Relaxed structures: Pmmn RuB2(100) on P42/nmc ZrO2(100)

4 cells of RuB2(100) on 4 of ZrO2(100), with [01-1] along [011]; the film is strained by +2.8% and −3.0% in the plane and +0.2% along its normal. The learned potential PET-MAD placed the film on the substrate, for up to three pairs of terminations. DFT then relaxed up to 6 Å on each side of the interface, with the rest of the substrate held and the rest of the film rigid, and the same atoms of each slab alone.

The interface (64 B, 88 O, 32 Ru and 44 Zr atoms), relaxed in r2SCAN+rVV10:
228
Lattice="3.5958 5.2012 0 -10.7875 5.2012 0 0 0 43.2" pbc="T T F"
O -1.799 0.977 6.621
O -8.991 6.178 6.621
O -5.395 6.178 6.621
O -1.799 6.178 6.621
O -5.395 3.428 6.676
O -1.799 3.429 6.676
O 1.797 3.428 6.676
O -5.395 8.63 6.676
Zr -3.596 2.107 6.96
Zr 0 2.107 6.96
Zr -7.192 7.308 6.96
Zr -3.596 7.309 6.96
Zr -8.989 4.759 8.226
Zr -5.393 4.759 8.226
Zr -1.797 4.759 8.226
Zr 1.799 4.759 8.226
O 0.001 0.749 8.479
O -3.597 3.389 8.513
O -0.001 3.389 8.513
O -7.19 5.95 8.479
O -3.594 5.95 8.479
O 0.001 5.95 8.479
O -7.193 8.59 8.513
O -3.597 8.59 8.513
O -5.396 4.185 10.289
O -1.8 4.185 10.289
O 1.796 4.185 10.289
O -5.396 9.386 10.289
O -1.797 1.598 10.444
Zr -3.593 2.546 10.447
Zr 0.003 2.546 10.447
O -8.989 6.799 10.444
O -5.393 6.799 10.444
O -1.797 6.799 10.444
Zr -7.189 7.747 10.447
Zr -3.593 7.747 10.447
O 0 1.041 12.131
O -7.192 3.642 12.131
O -3.596 3.642 12.131
O 0 3.642 12.131
Zr -8.99 5.201 12.131
Zr -5.394 5.201 12.131
Zr -1.798 5.201 12.131
Zr 1.798 5.201 12.131
O -7.192 6.242 12.131
O -3.596 6.242 12.131
O 0 6.242 12.131
O -7.192 8.843 12.131
O -1.798 1.56 13.929
Zr -3.596 2.601 13.929
Zr 0 2.601 13.929
O -5.394 4.16 13.929
O -1.798 4.16 13.929
O 1.798 4.16 13.929
O -8.99 6.761 13.929
O -5.394 6.761 13.929
O -1.798 6.761 13.929
Zr -7.192 7.802 13.929
Zr -3.596 7.802 13.929
O -5.394 9.361 13.929
O 0 1.041 15.727
O -7.192 3.642 15.727
O -3.596 3.642 15.727
O 0 3.642 15.727
Zr -8.99 5.201 15.727
Zr -5.394 5.201 15.727
Zr -1.798 5.201 15.727
Zr 1.798 5.201 15.727
O -7.192 6.242 15.727
O -3.596 6.242 15.727
O 0 6.242 15.727
O -7.192 8.843 15.727
O -1.798 1.56 17.525
Zr -3.596 2.601 17.525
Zr 0 2.601 17.525
O -5.394 4.16 17.525
O -1.798 4.16 17.525
O 1.798 4.16 17.525
O -8.99 6.761 17.525
O -5.394 6.761 17.525
O -1.798 6.761 17.525
Zr -7.192 7.802 17.525
Zr -3.596 7.802 17.525
O -5.394 9.361 17.525
O 0 1.041 19.323
O -7.192 3.642 19.323
O -3.596 3.642 19.323
O 0 3.642 19.323
Zr -8.99 5.201 19.323
Zr -5.394 5.201 19.323
Zr -1.798 5.201 19.323
Zr 1.798 5.201 19.323
O -7.192 6.242 19.323
O -3.596 6.242 19.323
O 0 6.242 19.323
O -7.192 8.843 19.323
O -5.35 6.804 21.048
O -1.852 1.576 21.063
Zr -0.031 2.548 21.051
Zr -3.607 2.649 21.118
O -1.905 4.223 21.132
O 1.891 4.16 21.12
O -9.031 6.761 21.111
Zr -7.182 7.746 21.085
O -5.249 9.386 21.117
O -5.468 4.184 21.162
O -1.781 6.781 21.231
Zr -3.604 7.85 21.165
O -0.054 3.753 22.708
O -7.177 6.214 22.713
O -0.112 1.089 22.881
O -3.645 3.682 22.91
Zr 1.76 5.133 22.921
O -6.997 8.889 22.866
Zr -8.954 5.115 22.998
Zr -1.778 5.24 22.962
O -3.66 6.268 22.982
Zr -5.374 5.083 23.077
O 0.075 6.3 23.108
O -7.206 3.686 23.192
Zr 0.087 2.576 24.423
O 1.736 3.858 24.47
O -9.004 6.51 24.479
Zr -7.394 7.711 24.494
O -1.631 3.957 24.636
O -1.838 7.188 24.595
Zr -3.435 2.672 24.743
O -5.71 6.48 24.677
Zr -3.896 7.51 24.814
O -1.741 1.376 25.043
O -4.359 4.559 25.069
O -5.443 8.976 25.055
B -1.339 1.396 26.447
B -4.847 4.471 26.406
B -5.751 8.684 26.457
Ru -0.919 3.633 26.821
B -6.558 4.077 26.77
Ru -6.216 6.191 26.773
Ru -1.792 7.383 26.769
B 0.34 1.873 26.895
B -2.17 5.32 26.942
B -0.473 5.763 26.864
B -7.442 8.031 26.892
Ru -7.186 10.14 26.986
B -2.03 2.291 28.035
Ru -4.228 8.032 27.977
B -3.792 1.855 28.146
B 0.691 3.158 28.107
B 2.452 3.644 28.14
Ru -3.373 4.078 28.066
B -9.165 4.475 28.122
B -7.401 4.965 28.058
Ru 1.12 5.385 28.064
B -4.714 5.733 28.077
Ru -8.732 6.705 28.058
B -3.004 6.246 28.167
B -1.299 1.412 29.521
B 0.469 1.888 29.545
B -6.696 4.021 29.526
B -4.934 4.509 29.531
B -5.802 8.411 29.515
Ru -0.89 3.532 29.587
B -2.206 5.303 29.561
B -0.446 5.809 29.562
Ru -6.297 6.138 29.575
Ru -1.813 7.441 29.569
B -7.573 7.922 29.56
Ru -7.176 10.04 29.668
Ru -4.244 7.983 30.945
B -2.049 2.303 30.978
B 0.676 3.113 30.989
B 2.446 3.603 30.997
Ru -3.354 4.079 30.969
B -7.433 4.905 30.981
Ru 1.14 5.378 30.957
B -4.721 5.711 30.98
B -2.955 6.206 30.993
Ru -8.744 6.675 30.962
B -0.225 7.02 30.991
B -5.606 9.61 31.001
B -1.313 1.38 32.425
B 0.46 1.875 32.42
Ru -0.902 3.512 32.431
B -6.707 3.98 32.425
B -4.934 4.476 32.42
B -2.212 5.281 32.425
B -0.439 5.776 32.42
Ru -6.296 6.112 32.431
Ru -1.801 7.413 32.431
B -7.606 7.881 32.425
B -5.833 8.377 32.42
Ru -7.195 10.013 32.431
Ru -3.363 4.048 33.798
Ru 1.132 5.349 33.798
Ru -8.756 6.649 33.798
Ru -4.261 7.949 33.798
B -2.065 2.264 33.86
B 0.668 3.083 33.861
B 2.43 3.564 33.86
B -7.459 4.864 33.86
B -4.725 5.684 33.861
B -2.964 6.165 33.86
B -0.231 6.984 33.861
B -5.624 9.585 33.861
B -1.306 1.349 35.331
B 0.436 1.828 35.306
B -6.7 3.95 35.331
B -4.958 4.429 35.306
B -2.205 5.25 35.331
B -0.463 5.729 35.306
B -7.599 7.85 35.331
B -5.857 8.33 35.306
Ru -0.908 3.474 35.35
Ru -6.302 6.075 35.35
Ru -1.807 7.375 35.35
Ru -7.201 9.976 35.35
Ru -3.392 4.028 36.543
Ru 1.103 5.328 36.543
Ru -8.786 6.629 36.543
Ru -4.291 7.929 36.543
B -2.14 2.238 36.622
B 0.721 3.115 36.598
B 2.355 3.539 36.622
B -7.533 4.839 36.622
B -4.673 5.715 36.598
B -3.039 6.139 36.622
B -0.178 7.016 36.598
B -5.572 9.616 36.598

The strained slab of Pmmn RuB2(100) alone (64 B and 32 Ru atoms), relaxed in r2SCAN+rVV10:
96
Lattice="3.5958 5.2012 0 -10.7875 5.2012 0 0 0 23.04" pbc="T T F"
B -1.236 1.497 6.567
B 0.421 1.927 6.591
B -6.63 4.098 6.567
B -4.972 4.528 6.591
B -2.135 5.398 6.567
B -0.478 5.828 6.591
B -7.529 7.998 6.567
B -5.872 8.429 6.591
Ru -0.857 3.608 6.705
Ru -6.251 6.209 6.705
Ru -1.756 7.509 6.705
Ru -7.15 10.11 6.705
Ru -3.333 4.121 7.819
Ru 1.162 5.421 7.819
Ru -8.727 6.722 7.819
Ru -4.232 8.022 7.819
B -3.78 1.883 7.923
B -2.04 2.37 7.894
B 0.715 3.183 7.922
B 2.455 3.67 7.894
B -9.173 4.483 7.923
B -7.434 4.971 7.894
B -4.679 5.784 7.923
B -2.939 6.271 7.894
B -1.29 1.444 9.35
B 0.486 1.934 9.346
B -6.684 4.045 9.35
B -4.908 4.534 9.346
B -2.189 5.345 9.35
B -0.413 5.835 9.346
B -7.583 7.946 9.35
B -5.807 8.435 9.346
Ru -0.885 3.567 9.424
Ru -6.278 6.168 9.424
Ru -1.784 7.468 9.424
Ru -7.177 10.069 9.424
B -2.03 2.326 10.799
B 0.689 3.133 10.802
B 2.464 3.626 10.799
Ru -3.339 4.099 10.765
B -7.424 4.927 10.799
Ru 1.156 5.4 10.765
B -4.705 5.734 10.802
B -2.929 6.227 10.799
Ru -8.733 6.7 10.765
B -0.21 7.034 10.802
Ru -4.238 8 10.765
B -5.604 9.635 10.802
B -1.299 1.399 12.238
B 0.474 1.895 12.233
Ru -0.888 3.531 12.244
B -6.693 4 12.238
B -4.92 4.495 12.233
B -2.198 5.3 12.238
B -0.425 5.795 12.233
Ru -6.282 6.132 12.244
Ru -1.787 7.432 12.244
B -7.592 7.901 12.238
B -5.819 8.396 12.233
Ru -7.181 10.033 12.244
Ru -3.348 4.068 13.611
Ru 1.147 5.368 13.611
Ru -8.742 6.669 13.611
Ru -4.247 7.969 13.611
B -2.051 2.283 13.673
B 0.683 3.103 13.674
B 2.444 3.583 13.673
B -7.444 4.884 13.673
B -4.711 5.703 13.674
B -2.95 6.184 13.673
B -0.216 7.003 13.674
B -5.61 9.604 13.674
B -1.292 1.368 15.144
B 0.45 1.848 15.119
B -6.686 3.969 15.144
B -4.944 4.449 15.119
B -2.191 5.269 15.144
B -0.449 5.749 15.119
B -7.585 7.87 15.144
B -5.843 8.349 15.119
Ru -0.894 3.494 15.163
Ru -6.288 6.094 15.163
Ru -1.793 7.395 15.163
Ru -7.187 9.995 15.163
B -3.76 1.834 16.411
B -2.126 2.258 16.435
B 0.735 3.135 16.411
B 2.369 3.558 16.435
Ru -3.378 4.048 16.356
B -9.154 4.435 16.411
B -7.519 4.859 16.435
Ru 1.117 5.348 16.356
B -4.659 5.735 16.411
B -3.024 6.159 16.435
Ru -8.772 6.648 16.356
Ru -4.277 7.949 16.356
